Relaxed surfaces of Ca2SiO4 (Pnma)

Miller indices refer to the conventional cell with roughly a = 11.2 Å, b = 6.8 Å, c = 5.1 Å. A slab's termination, or an adsorbate's site, needn't be the most stable one. Unless it was free, the lattice is the bulk crystal's, which may come from another functional.

A (100) slab (8 Ca, 16 O and 4 Si atoms), relaxed in r2SCAN:
28
Lattice="5.0758 0 0 0 6.7476 0 0 0 25.539" pbc="T T F"
Ca 4.877 1.687 7.882
O 4.113 3.685 8.223
O 4.113 6.436 8.223
Si 4.692 5.061 8.92
O 1.215 5.061 9.117
O 1.097 1.687 9.57
Ca 2.524 3.427 9.999
Ca 2.524 6.695 9.999
O 3.991 5.061 10.437
O 3.85 1.687 10.962
Si 0.39 1.687 11.091
O 1.038 0.378 11.826
O 1.038 2.996 11.826
Ca 0.066 5.061 12.4
Ca 2.604 1.687 13.139
O 3.576 3.752 13.713
O 3.576 6.37 13.713
Si 2.928 5.061 14.448
O 1.312 5.061 14.577
O 1.453 1.687 15.102
Ca 5.062 0.053 15.541
Ca 5.062 3.321 15.541
O 3.635 5.061 15.969
O 3.753 1.687 16.422
Si 2.154 1.687 16.619
O 1.575 0.311 17.316
O 1.575 3.063 17.316
Ca 2.339 5.061 17.657

A (010) slab (32 Ca, 64 O and 16 Si atoms), relaxed in r2SCAN with the first 44 atoms held:
112
Lattice="10.1515 0 0 0 11.2065 0 0 0 28.5153" pbc="T T F"
O 1.509 0.438 12.571
O 6.584 0.438 12.571
Ca 2.586 2.458 12.571
Ca 7.662 2.458 12.571
Si 0.369 4.523 12.571
Si 5.445 4.523 12.571
O 3.819 4.563 12.571
O 8.895 4.563 12.571
O 1.029 6.041 12.571
O 6.105 6.041 12.571
Ca 5.027 8.061 12.571
Ca 10.103 8.061 12.571
Si 2.169 10.126 12.571
Si 7.244 10.126 12.571
O 3.794 10.167 12.571
O 8.87 10.167 12.571
O 1.03 3.784 13.884
O 6.106 3.784 13.884
O 1.508 9.388 13.884
O 6.584 9.388 13.884
Ca 0 0 14.258
Ca 5.076 0 14.258
Ca 2.538 5.603 14.258
Ca 7.614 5.603 14.258
O 3.568 1.819 14.632
O 8.644 1.819 14.632
O 4.046 7.422 14.632
O 9.121 7.422 14.632
O 1.281 1.04 15.945
O 6.357 1.04 15.945
Si 2.907 1.08 15.945
Si 7.983 1.08 15.945
Ca 0.048 3.145 15.945
Ca 5.124 3.145 15.945
O 4.046 5.165 15.945
O 9.122 5.165 15.945
O 1.256 6.643 15.945
O 6.332 6.643 15.945
Si 4.707 6.684 15.945
Si 9.782 6.684 15.945
Ca 2.49 8.749 15.945
Ca 7.565 8.749 15.945
O 3.567 10.769 15.945
O 8.643 10.769 15.945
Ca 7.82 5.59 7.665
Ca 4.87 11.193 7.665
O 3.64 1.791 7.94
O 9.049 7.394 7.94
O 8.046 2.511 8.189
O 4.643 8.115 8.189
O 4.269 5.313 8.898
O 8.421 10.916 8.898
Si 7.798 1.205 9.15
Si 4.891 6.809 9.15
O 6.155 0.981 9.191
Si 2.852 1.189 9.249
O 9.276 5.216 9.246
O 6.535 6.584 9.191
Si 9.838 6.793 9.249
O 3.413 10.819 9.246
O 1.257 1.277 9.306
Ca 5.073 3.172 9.29
O 1.281 6.88 9.306
Ca 7.616 8.775 9.29
Ca 10.006 3.065 9.428
Ca 2.683 8.668 9.428
O 3.598 1.892 10.549
O 9.092 7.495 10.549
O 8.549 1.675 10.571
O 4.14 7.278 10.571
Ca 2.58 5.525 10.674
Ca 10.109 11.128 10.674
Ca 5.038 0.027 10.94
Ca 7.652 5.63 10.94
O 1.02 3.775 11.264
O 6.113 3.792 11.253
O 1.518 9.378 11.264
O 6.576 9.396 11.253
O 3.576 1.809 17.256
O 8.643 1.826 17.252
O 4.046 7.429 17.252
O 9.114 7.412 17.256
Ca 10.146 0.045 17.628
Ca 2.543 5.649 17.628
Ca 5.125 0.012 17.785
Ca 7.564 5.616 17.785
O 6.006 3.867 17.949
O 6.684 9.47 17.949
O 1.103 3.782 17.953
O 1.435 9.385 17.953
Ca 2.584 2.423 19.13
Ca 10.105 8.026 19.13
Ca 7.417 2.521 19.208
O 8.905 4.343 19.215
Ca 5.273 8.125 19.208
O 3.784 9.946 19.215
Si 0.342 4.388 19.287
O 3.659 4.556 19.326
Si 2.196 9.991 19.287
O 9.03 10.159 19.326
O 6.797 0.398 19.412
Si 5.332 4.478 19.356
O 5.893 6.001 19.412
Si 7.358 10.082 19.356
O 1.565 0.341 19.478
O 0.973 5.944 19.478
O 5.74 3.435 20.493
O 6.95 9.039 20.493
O 1.082 3.598 20.551
O 1.456 9.201 20.551
Ca 2.443 5.229 20.985
Ca 0.095 10.832 20.985

A (121) slab (32 Ca, 64 O and 16 Si atoms), relaxed in r2SCAN:
112
Lattice="12.1895 0 0 4.2271 11.5534 0 0 0 25.5386" pbc="T T F"
O 8.089 0.572 7.735
O 3.818 4.358 7.665
O 4.144 1.65 8.008
O 10.481 2.093 8.018
O 12.612 8.323 8.191
Ca 8 10.99 8.322
O 6.742 9.051 8.374
O 9.726 9.763 8.372
Ca 5.585 5.359 8.507
Ca 14.867 8.004 8.549
Si 9.227 1.282 8.64
Ca 6.356 1.741 8.58
Ca 8.706 7.909 8.583
Ca 12.528 2.259 8.69
Si 3.793 3.107 8.671
Si 12.191 6.906 8.722
O 4.104 9.755 8.686
O 13.409 5.938 8.886
O 10.694 6.533 9.058
O 4.78 7.303 9.139
Ca 11.729 10.268 9.106
Si 5.373 8.874 9.2
O 7.736 5.715 9.28
O 8.366 2.504 9.44
Ca 9.711 4.278 9.439
O 2.411 2.934 9.563
O 5.118 3.45 9.666
O 9.579 0.175 9.828
O 11.688 3.625 10.364
O 6.422 0.436 10.468
O 7.998 11.263 10.549
O 12.398 1.156 10.678
Ca 15.645 10.638 10.749
O 5.491 9.169 10.821
Ca 13.738 4.736 10.856
Si 7.833 6.138 10.87
O 8.322 7.709 10.878
O 14.605 8.331 10.884
O 11.998 9.057 11.267
Si 5.103 0.203 11.372
Ca 2.396 1.378 11.372
Ca 8.378 1.381 11.391
Si 11.855 2.469 11.529
O 9.11 5.31 11.496
Ca 4.41 7.219 11.458
Ca 10.454 7.294 11.507
O 6.44 5.928 11.697
O 12.682 6.601 11.769
Si 13.261 8.159 11.789
Ca 5.444 3.692 11.962
Ca 7.437 9.515 12.031
O 4.594 1.604 12.094
O 3.441 5.116 12.151
O 10.478 2.2 12.34
O 13.142 2.952 12.427
O 9.502 10.676 12.594
O 7.406 2.927 12.944
O 15.956 10.651 13.112
O 6.431 11.404 13.199
O 8.088 0.446 13.445
O 13.468 8.488 13.388
Ca 9.471 4.088 13.508
Ca 11.464 9.912 13.577
Si 3.648 5.444 13.749
O 4.227 7.002 13.77
O 10.469 7.675 13.842
Ca 6.454 6.309 14.032
O 7.798 8.294 14.042
Si 5.054 11.134 14.009
Ca 4.303 0.669 14.148
Ca 12.498 6.385 14.08
Ca 10.286 0.672 14.167
Si 7.579 1.847 14.166
O 4.91 4.547 14.272
O 11.417 4.434 14.718
O 2.304 5.272 14.655
O 8.586 5.895 14.661
Si 9.075 7.466 14.668
Ca 15.36 8.867 14.682
Ca 1.264 2.965 14.789
O 12.473 0.894 14.861
O 8.91 2.34 14.99
O 6.26 1.614 15.07
O 5.221 9.978 15.174
O 3.103 1.875 15.711
O 11.79 10.153 15.873
O 14.497 10.669 15.976
Ca 7.198 9.325 16.1
O 8.542 11.099 16.098
Si 11.535 4.729 16.339
O 9.172 7.888 16.258
Ca 5.18 3.335 16.432
O 12.128 6.3 16.4
O 6.215 7.071 16.481
O 3.5 7.666 16.653
Si 4.717 6.697 16.817
Ca 4.381 11.345 16.848
Si 3.454 0.768 16.898
O 12.804 3.848 16.853
Si 13.116 10.497 16.868
Ca 6.325 0.309 16.958
Ca 14.231 5.6 16.99
Ca 8.202 5.694 16.955
Ca 11.324 8.245 17.032
Ca 8.908 2.613 17.216
O 7.183 3.84 17.166
O 10.167 4.553 17.164
O 4.296 5.281 17.347
O 8.538 0.4 17.53
O 6.427 11.511 17.52
O 4.592 1.478 17.803
O 13.091 9.245 17.874

A (011) slab (24 Ca, 48 O and 12 Si atoms), relaxed in r2SCAN:
84
Lattice="8.4436 0 0 0 11.2065 0 0 0 27.1888" pbc="T T F"
O 6.15 10.241 7.425
Ca 8.11 9.584 7.615
O 1.788 5.793 7.727
O 8.194 7.573 8.527
Ca 1.466 3.644 8.648
O 3.787 9.455 8.638
Si 5.264 10.116 8.747
O 7.956 2.091 8.822
Ca 5.734 2.41 8.896
Si 1.001 6.531 8.874
O 3.683 3.498 9.128
O 4.922 0.433 9.382
O 0.412 10.8 9.411
Ca 2.694 11.152 9.604
O 0.25 5.228 9.662
O 4.482 6.076 9.691
Ca 6.658 6.146 9.669
Si 0.07 1.13 10.013
O 6.047 9.331 10.001
O 1.7 7.356 10.144
Si 4.234 4.572 10.229
O 1.537 1.764 10.408
O 5.784 4.021 10.517
Ca 3.871 8.046 10.464
Ca 8.311 8.829 10.698
O 7.516 1.008 11.319
Ca 5.437 11.08 11.546
O 3.251 4.626 11.555
O 3.253 10.126 11.567
Ca 1.076 5.717 11.663
O 7.458 6.898 11.707
Ca 2.584 2.515 12.416
Ca 6.814 3.246 12.432
O 0.833 9.441 12.647
O 5.023 7.534 12.715
O 4.851 1.861 12.829
Si 2.299 10.146 12.88
O 0.578 3.821 12.982
Si 6.471 6.811 12.991
O 1.941 0.489 13.327
O 6.103 5.247 13.404
Ca 8.122 0.107 13.585
Ca 3.834 5.71 13.604
O 5.852 10.85 13.785
O 1.571 6.092 13.862
Si 5.484 1.208 14.197
O 2.934 9.424 14.207
Si 1.213 4.543 14.309
O 7.104 7.464 14.36
O 6.932 1.931 14.474
O 2.678 3.837 14.542
Ca 0.928 8.118 14.773
Ca 5.141 8.849 14.756
Ca 2.436 0.114 15.525
O 4.497 1.295 15.482
O 0.259 4.523 15.622
Ca 6.518 5.477 15.643
O 0.261 10.23 15.634
O 4.439 6.611 15.87
Ca 3.645 3.226 16.491
Ca 8.084 2.443 16.724
O 6.172 9.625 16.672
O 1.974 7.367 16.78
O 1.812 1.753 17.044
Si 7.721 10.176 16.959
O 5.909 3.728 17.188
Si 3.442 6.733 17.176
Ca 5.297 0.542 17.52
O 7.473 0.472 17.498
O 3.262 10.831 17.527
Ca 0.818 5.549 17.585
O 3.099 5.197 17.778
O 7.033 6.036 17.807
O 8.272 9.101 18.06
Si 2.511 0.927 18.315
Ca 6.221 8.013 18.293
Si 6.692 4.513 18.442
O 3.999 7.694 18.367
Ca 2.045 9.247 18.541
O 8.169 3.851 18.551
O 3.762 1.97 18.662
O 1.724 0.189 19.462
Ca 3.845 3.981 19.574
O 5.805 4.638 19.763
